Relaxed structures from a DFT study of ZnMe2 adsorbed on bare α-Al2O3(0001)

They can include metastable forms and reference structures, such as a clean host or a free molecule. Learned potentials proposed many of the starting structures, and made any amorphous part.

A slab (Al56C2H6O84Zn), relaxed in r2SCAN+rVV10 with the first 35 atoms held:
149
Lattice="12.5758 0 0 -6.2879 10.891 0 0 0 28" pbc="T T F"
Al 0.001 0 5
Al 8.085 1.556 5
Al 3.594 3.112 5
Al -0.897 4.668 5
Al 7.187 6.224 5
Al 2.696 7.78 5
Al -1.796 9.335 5
O 11.002 0.59 5.137
O 1.299 1.069 5.137
O 3.871 1.453 5.137
O 6.511 2.146 5.137
O 9.383 2.625 5.137
O -0.621 3.009 5.137
O 2.019 3.702 5.137
O 4.892 4.181 5.137
O 7.464 4.565 5.137
O -2.472 5.258 5.137
O 0.401 5.737 5.137
O 2.972 6.121 5.137
O 5.612 6.814 5.137
O -4.091 7.293 5.137
O -1.519 7.677 5.137
O 1.121 8.369 5.137
O 3.994 8.848 5.137
O 6.565 9.233 5.137
O -3.37 9.925 5.137
O -0.498 10.404 5.137
O 2.074 10.789 5.137
Al 5.391 1.038 6.002
Al 0.899 2.594 6.002
Al 8.984 4.149 6.002
Al 4.492 5.705 6.002
Al 0.001 7.261 6.002
Al -4.49 8.817 6.002
Al 3.594 10.373 6.002
Al 2.695 0.521 6.284
Al 10.782 2.075 6.284
Al 6.288 3.631 6.284
Al 1.797 5.185 6.284
Al -2.694 6.742 6.284
Al 5.391 8.299 6.284
Al 0.899 9.854 6.283
O 4.277 0.061 7.283
O 6.792 0.561 7.283
O 9.592 0.934 7.283
O -0.216 1.618 7.279
O 2.302 2.115 7.278
O 5.102 2.491 7.283
O 7.868 3.173 7.284
O 10.38 3.674 7.277
O 0.612 4.048 7.278
O 3.383 4.734 7.277
O 5.895 5.229 7.282
O 8.694 5.602 7.282
O -1.114 6.284 7.283
O 1.403 6.785 7.283
O 4.205 7.159 7.284
O 6.972 7.84 7.282
O -3.088 8.339 7.284
O -0.287 8.713 7.283
O 2.48 9.397 7.283
O 4.997 9.896 7.283
O -4.777 10.263 7.277
Al 0.007 0.003 8.174
Al 8.085 1.557 8.179
Al 3.588 3.116 8.175
Al -0.898 4.661 8.175
Al 7.187 6.224 8.179
Al 2.696 7.78 8.179
Al -1.796 9.335 8.179
Al 5.387 1.04 8.579
Al 0.899 2.593 8.607
Al 8.984 4.149 8.579
Al 4.492 5.705 8.579
Al 0.001 7.257 8.579
Al -4.491 8.817 8.579
Al 3.597 10.374 8.579
O 8.378 0.104 9.483
O 11.173 0.475 9.479
O 1.114 0.957 9.455
O 3.884 1.659 9.479
O 6.681 2.03 9.482
O 9.199 2.537 9.486
O -0.625 3.225 9.456
O 2.208 3.598 9.456
O 4.709 4.095 9.485
O 7.478 4.771 9.482
O -2.307 5.141 9.485
O 0.216 5.646 9.48
O 2.988 6.325 9.486
O 5.783 6.698 9.482
O 8.3 7.202 9.482
O -1.504 7.882 9.482
O 1.291 8.252 9.482
O 3.808 8.759 9.482
O 6.583 9.434 9.485
O -3.202 9.809 9.486
O -0.684 10.315 9.483
Al 2.681 0.535 10.477
Al 10.801 2.079 10.477
Al 6.283 3.63 10.479
Al 1.791 5.166 10.478
Al -2.691 6.738 10.479
Al 5.393 8.303 10.479
Al 0.899 9.854 10.479
Al 0.008 0.02 10.755
Al 8.091 1.558 10.761
Al 3.573 3.108 10.756
Al -0.883 4.651 10.756
Al 7.187 6.224 10.762
Al 2.694 7.774 10.762
Al -1.8 9.34 10.762
O 6.967 0.448 11.623
O 9.612 1.145 11.625
O -0.38 1.544 11.599
O 2.447 2.011 11.601
O 5.103 2.699 11.622
O 7.682 3.079 11.624
O -2.009 3.558 11.638
O 0.63 4.225 11.603
O 3.189 4.63 11.637
O 6.069 5.114 11.625
O 8.707 5.81 11.625
O -1.294 6.181 11.622
O 1.576 6.663 11.626
O 4.216 7.367 11.624
O 6.785 7.747 11.625
O -2.913 8.225 11.624
O -0.277 8.921 11.623
O 2.295 9.302 11.623
O 5.177 9.791 11.622
O -4.77 10.484 11.638
O -2.203 10.864 11.626
Al 5.389 1.04 11.715
Al 8.986 4.149 11.707
Al 4.49 5.704 11.709
Al 0 7.258 11.716
Al -4.491 8.819 11.706
Al 3.596 10.373 11.713
Al 0.899 2.593 12.036
H 1.179 1.553 13.96
H -0.141 2.833 13.977
H 1.626 3.334 14.018
C 0.884 2.566 14.261
Zn 0.845 2.488 16.192
C 0.8 2.401 18.094
H 0.158 1.583 18.427
H 1.8 2.233 18.498
H 0.414 3.33 18.516

A slab (Al56C2H6O84Zn), relaxed in r2SCAN+rVV10 with the first 35 atoms held:
149
Lattice="12.5758 0 0 -6.2879 10.891 0 0 0 28" pbc="T T F"
Al 0.001 0 5
Al 8.085 1.556 5
Al 3.594 3.112 5
Al -0.897 4.668 5
Al 7.187 6.224 5
Al 2.696 7.78 5
Al -1.796 9.335 5
O 11.002 0.59 5.137
O 1.299 1.069 5.137
O 3.871 1.453 5.137
O 6.511 2.146 5.137
O 9.383 2.625 5.137
O -0.621 3.009 5.137
O 2.019 3.702 5.137
O 4.892 4.181 5.137
O 7.464 4.565 5.137
O -2.472 5.258 5.137
O 0.401 5.737 5.137
O 2.972 6.121 5.137
O 5.612 6.814 5.137
O -4.091 7.293 5.137
O -1.519 7.677 5.137
O 1.121 8.369 5.137
O 3.994 8.848 5.137
O 6.565 9.233 5.137
O -3.37 9.925 5.137
O -0.498 10.404 5.137
O 2.074 10.789 5.137
Al 5.391 1.038 6.002
Al 0.899 2.594 6.002
Al 8.984 4.149 6.002
Al 4.492 5.705 6.002
Al 0.001 7.261 6.002
Al -4.49 8.817 6.002
Al 3.594 10.373 6.002
Al 2.695 0.517 6.284
Al 10.78 2.074 6.283
Al 6.289 3.631 6.284
Al 1.797 5.187 6.284
Al -2.695 6.744 6.284
Al 5.393 8.298 6.284
Al 0.898 9.854 6.283
O 4.282 0.066 7.277
O 6.794 0.562 7.282
O 9.593 0.935 7.282
O -0.215 1.617 7.283
O 2.302 2.118 7.283
O 5.103 2.492 7.284
O 7.87 3.172 7.283
O 10.386 3.671 7.284
O 0.611 4.046 7.283
O 3.379 4.73 7.283
O 5.895 5.229 7.283
O 8.697 5.596 7.277
O -1.112 6.284 7.283
O 1.403 6.785 7.283
O 4.203 7.158 7.283
O 6.97 7.841 7.279
O -3.088 8.339 7.278
O -0.288 8.715 7.283
O 2.479 9.397 7.283
O 4.99 9.898 7.277
O -4.778 10.271 7.278
Al 8.085 1.556 8.179
Al 3.595 3.113 8.179
Al -0.898 4.668 8.179
Al 7.193 6.227 8.175
Al 2.695 7.78 8.179
Al -1.801 9.339 8.174
Al 6.289 10.885 8.174
Al 5.391 1.038 8.579
Al 0.899 2.59 8.579
Al 8.983 4.15 8.579
Al 4.496 5.707 8.579
Al -0.002 7.263 8.579
Al -4.491 8.817 8.607
Al 3.594 10.373 8.579
O 8.376 0.103 9.482
O 11.168 0.474 9.485
O 1.114 0.979 9.478
O 3.887 1.657 9.486
O 6.681 2.031 9.482
O 9.198 2.535 9.482
O -0.605 3.215 9.482
O 2.19 3.585 9.483
O 4.707 4.092 9.482
O 7.481 4.767 9.485
O -2.304 5.142 9.486
O 0.214 5.648 9.482
O 2.988 6.327 9.483
O 5.784 6.699 9.48
O 8.3 7.181 9.456
O -1.505 7.883 9.479
O 1.291 8.254 9.482
O 3.809 8.761 9.486
O 6.561 9.449 9.456
O -3.181 9.822 9.456
O -0.681 10.319 9.486
Al 2.689 0.498 10.476
Al 10.784 2.071 10.479
Al 6.291 3.636 10.479
Al 1.798 5.187 10.478
Al -2.708 6.759 10.477
Al 5.412 8.303 10.478
Al 0.894 9.854 10.479
Al 8.085 1.556 10.762
Al 3.592 3.107 10.761
Al -0.901 4.672 10.761
Al 7.195 6.244 10.756
Al 2.702 7.781 10.761
Al -1.817 9.332 10.755
Al -6.274 10.875 10.755
O 6.967 0.447 11.625
O 9.605 1.143 11.625
O -0.396 1.513 11.622
O 2.474 1.996 11.625
O 5.115 2.699 11.624
O 7.684 3.08 11.625
O -2.015 3.558 11.624
O 0.621 4.254 11.622
O 3.194 4.635 11.623
O 6.075 5.124 11.622
O 8.705 5.816 11.637
O -1.304 6.196 11.625
O 1.578 6.672 11.623
O 4.223 7.368 11.626
O 6.807 7.768 11.604
O -2.943 8.234 11.6
O -0.287 8.923 11.622
O 2.293 9.303 11.624
O 5.177 9.782 11.638
O -4.76 10.449 11.599
O -2.201 10.853 11.638
Al 5.389 1.036 11.705
Al 0.898 2.591 11.713
Al 8.983 4.152 11.709
Al 4.495 5.706 11.717
Al 0 7.263 11.714
Al 3.596 10.372 11.708
Al -4.49 8.818 12.035
H -3.735 9.605 13.94
H -4.182 7.824 14.017
H 7.074 9.102 13.997
C -4.467 8.854 14.261
Zn -4.409 8.955 16.19
C -4.342 9.07 18.09
H -3.435 9.585 18.412
H -4.347 8.076 18.54
H -5.201 9.622 18.474

A slab (Al56C2H6O84Zn), relaxed in r2SCAN+rVV10 with the first 35 atoms held:
149
Lattice="12.5758 0 0 -6.2879 10.891 0 0 0 28" pbc="T T F"
Al 0.001 0 5
Al 8.085 1.556 5
Al 3.594 3.112 5
Al -0.897 4.668 5
Al 7.187 6.224 5
Al 2.696 7.78 5
Al -1.796 9.335 5
O 11.002 0.59 5.137
O 1.299 1.069 5.137
O 3.871 1.453 5.137
O 6.511 2.146 5.137
O 9.383 2.625 5.137
O -0.621 3.009 5.137
O 2.019 3.702 5.137
O 4.892 4.181 5.137
O 7.464 4.565 5.137
O -2.472 5.258 5.137
O 0.401 5.737 5.137
O 2.972 6.121 5.137
O 5.612 6.814 5.137
O -4.091 7.293 5.137
O -1.519 7.677 5.137
O 1.121 8.369 5.137
O 3.994 8.848 5.137
O 6.565 9.233 5.137
O -3.37 9.925 5.137
O -0.498 10.404 5.137
O 2.074 10.789 5.137
Al 5.391 1.038 6.002
Al 0.899 2.594 6.002
Al 8.984 4.149 6.002
Al 4.492 5.705 6.002
Al 0.001 7.261 6.002
Al -4.49 8.817 6.002
Al 3.594 10.373 6.002
Al 2.688 0.524 6.279
Al 10.784 2.076 6.286
Al 6.291 3.635 6.284
Al 1.796 5.187 6.287
Al -2.695 6.737 6.283
Al 5.389 8.298 6.285
Al 0.904 9.85 6.282
O 4.282 0.054 7.284
O 6.793 0.566 7.288
O 9.602 0.931 7.277
O -0.209 1.619 7.274
O 2.316 2.115 7.287
O 5.097 2.488 7.282
O 7.855 3.158 7.3
O 10.373 3.675 7.274
O 0.616 4.049 7.28
O 3.377 4.738 7.277
O 5.891 5.226 7.278
O 8.687 5.598 7.281
O -1.115 6.295 7.28
O 1.401 6.796 7.28
O 4.205 7.158 7.283
O 6.971 7.839 7.285
O -3.094 8.333 7.278
O -0.289 8.733 7.296
O 2.483 9.399 7.279
O 5.003 9.892 7.284
O -4.776 10.262 7.277
Al 0.005 0.005 8.175
Al 8.116 1.538 8.192
Al 3.588 3.142 8.188
Al -0.903 4.67 8.176
Al 7.18 6.215 8.18
Al 2.699 7.783 8.181
Al -1.816 9.316 8.176
Al 5.388 1.042 8.492
Al 0.89 2.606 8.62
Al 8.979 4.146 8.596
Al 4.488 5.712 8.595
Al 0.011 7.264 8.594
Al -4.503 8.803 8.577
Al 3.611 10.37 8.593
O 1.127 0.953 9.438
O -0.641 3.233 9.433
O 8.389 0.107 9.469
O 11.193 0.476 9.47
O 3.915 1.629 9.501
O 9.18 2.52 9.482
O 2.223 3.567 9.48
O 4.699 4.094 9.475
O 7.461 4.769 9.482
O -2.306 5.154 9.472
O 0.218 5.649 9.466
O 2.977 6.327 9.484
O 5.79 6.704 9.477
O 8.304 7.201 9.487
O -1.505 7.912 9.475
O 1.302 8.272 9.485
O 3.821 8.751 9.479
O 6.603 9.439 9.508
O -3.198 9.806 9.463
O 6.6 1.989 9.551
O -0.688 10.397 9.557
Al 2.664 0.523 10.364
Al 10.83 2.084 10.491
Al 6.264 3.651 10.516
Al 1.78 5.162 10.498
Al -2.688 6.729 10.476
Al 5.393 8.305 10.482
Al 0.947 9.85 10.522
Al 0.013 0.049 10.774
Al 8.132 1.553 10.802
Al 3.551 3.12 10.806
Al -0.872 4.648 10.755
Al 7.182 6.216 10.76
Al 2.703 7.767 10.761
Al -1.792 9.323 10.78
Al 5.455 1.049 11.134
O 4.096 0.024 11.573
O 6.989 0.439 11.601
O 9.648 1.136 11.639
O -0.344 1.576 11.569
O 5.091 2.67 11.591
O 7.694 3.091 11.618
O -2.018 3.566 11.621
O 0.637 4.214 11.566
O 6.059 5.124 11.641
O 8.705 5.812 11.626
O -1.292 6.19 11.61
O 1.579 6.671 11.632
O 4.222 7.365 11.629
O 6.776 7.734 11.632
O -2.918 8.234 11.63
O -0.269 8.907 11.626
O 2.335 9.297 11.639
O 5.201 9.796 11.633
O 2.419 1.977 11.67
O 3.19 4.643 11.654
Al -4.504 8.796 11.729
O -4.725 10.483 11.651
Al 8.99 4.157 11.799
Al 4.486 5.71 11.814
Al 0.006 7.248 11.81
Al 3.626 10.371 11.825
Al 0.829 2.649 12.321
Zn 2.962 0.724 13.14
C 0.802 2.674 14.276
H -0.063 3.282 14.569
H 1.681 3.147 14.726
H 0.674 1.704 14.762
C 3.156 0.137 14.957
H -2.273 10.362 15.055
H -4.025 10.493 15.29
H 3.296 0.985 15.628

A slab (Al56C2H6O84Zn), relaxed in r2SCAN+rVV10 with the first 35 atoms held:
149
Lattice="12.5758 0 0 -6.2879 10.891 0 0 0 28" pbc="T T F"
Al 0.001 0 5
Al 8.085 1.556 5
Al 3.594 3.112 5
Al -0.897 4.668 5
Al 7.187 6.224 5
Al 2.696 7.78 5
Al -1.796 9.335 5
O 11.002 0.59 5.137
O 1.299 1.069 5.137
O 3.871 1.453 5.137
O 6.511 2.146 5.137
O 9.383 2.625 5.137
O -0.621 3.009 5.137
O 2.019 3.702 5.137
O 4.892 4.181 5.137
O 7.464 4.565 5.137
O -2.472 5.258 5.137
O 0.401 5.737 5.137
O 2.972 6.121 5.137
O 5.612 6.814 5.137
O -4.091 7.293 5.137
O -1.519 7.677 5.137
O 1.121 8.369 5.137
O 3.994 8.848 5.137
O 6.565 9.233 5.137
O -3.37 9.925 5.137
O -0.498 10.404 5.137
O 2.074 10.789 5.137
Al 5.391 1.038 6.002
Al 0.899 2.594 6.002
Al 8.984 4.149 6.002
Al 4.492 5.705 6.002
Al 0.001 7.261 6.002
Al -4.49 8.817 6.002
Al 3.594 10.373 6.002
Al 2.696 0.521 6.286
Al 10.784 2.07 6.276
Al 6.282 3.633 6.283
Al 1.803 5.186 6.286
Al -2.694 6.747 6.285
Al 5.389 8.299 6.285
Al 0.898 9.851 6.284
O 4.275 0.059 7.286
O 6.78 0.555 7.27
O 9.586 0.944 7.278
O -0.212 1.624 7.268
O 2.307 2.116 7.28
O 5.102 2.49 7.28
O 7.868 3.173 7.275
O 10.383 3.69 7.283
O 0.623 4.047 7.273
O 3.389 4.734 7.275
O 5.909 5.229 7.293
O 8.695 5.604 7.295
O -1.132 6.272 7.305
O 1.394 6.782 7.29
O 4.206 7.153 7.281
O 6.973 7.844 7.282
O -3.087 8.338 7.285
O -0.294 8.705 7.289
O 2.476 9.395 7.282
O 4.993 9.893 7.269
O -4.775 10.265 7.275
Al 0.005 0.001 8.153
Al 8.06 1.538 8.157
Al 3.598 3.121 8.184
Al -0.861 4.652 8.171
Al 7.182 6.248 8.198
Al 2.699 7.772 8.186
Al -1.802 9.335 8.188
Al 8.966 4.156 8.509
Al 5.374 1.035 8.589
Al 0.93 2.587 8.613
Al 4.492 5.705 8.593
Al -0.005 7.263 8.598
Al -4.49 8.826 8.593
Al 3.584 10.357 8.598
O 8.355 0.125 9.45
O 11.196 0.48 9.404
O -0.627 3.232 9.429
O 2.217 3.606 9.449
O 1.109 0.957 9.457
O 3.878 1.661 9.486
O 6.678 2.03 9.462
O 9.207 2.581 9.467
O 4.716 4.091 9.485
O 7.515 4.752 9.519
O 0.182 5.634 9.481
O 2.982 6.325 9.488
O 5.792 6.701 9.49
O 8.297 7.211 9.487
O -1.516 7.872 9.502
O 1.292 8.263 9.495
O 3.804 8.74 9.463
O 6.572 9.44 9.475
O -3.2 9.816 9.494
O -0.682 10.311 9.49
O -2.398 5.058 9.631
Al 10.814 2.047 10.282
Al 2.671 0.552 10.503
Al 6.272 3.626 10.503
Al 1.795 5.164 10.491
Al -2.706 6.766 10.542
Al 5.372 8.331 10.485
Al 0.921 9.863 10.496
Al 0.001 0.009 10.731
Al 8.068 1.552 10.731
Al 3.558 3.107 10.773
Al -0.855 4.628 10.809
Al 7.176 6.255 10.801
Al 2.7 7.808 10.775
Al -1.794 9.353 10.769
Al 9.002 4.191 11.229
O 9.642 1.114 11.481
O 6.972 0.462 11.64
O -0.387 1.577 11.552
O 2.428 2.019 11.614
O 5.103 2.698 11.631
O 7.722 3.092 11.564
O 0.652 4.197 11.589
O 3.193 4.639 11.637
O 6.056 5.124 11.626
O 8.697 5.827 11.633
O -1.286 6.172 11.643
O 1.577 6.678 11.624
O 4.216 7.38 11.637
O 6.774 7.784 11.64
O -0.268 8.926 11.634
O 2.336 9.349 11.642
O 5.139 9.826 11.593
O -4.789 10.494 11.639
O -2.202 10.87 11.639
O 10.548 3.486 11.692
O -2.912 8.252 11.655
Al 5.387 1.043 11.771
Al 4.483 5.715 11.754
Al 0 7.262 11.764
Al -4.493 8.839 11.777
Al 3.612 10.4 12.112
Al 0.925 2.607 12.254
Zn 10.845 1.862 13.002
H 3.183 10.374 14.123
C 10.265 0.263 14.196
C 0.476 2.582 14.199
H -0.516 2.944 14.54
H 4.841 10.655 14.634
H 0.651 1.632 14.71
H 1.144 3.322 14.658
H 9.797 0.875 14.975

The free adsorbate (C2H6Zn), relaxed in r2SCAN+rVV10:
9
C2H6Zn
Zn 0 0 0
C 0.048 0.017 1.914
H 1.044 -0.229 2.288
H -0.652 -0.709 2.334
H -0.219 1.001 2.308
C -0.048 -0.017 -1.914
H 0.022 -1.036 -2.303
H -0.976 0.418 -2.291
H 0.781 0.555 -2.336
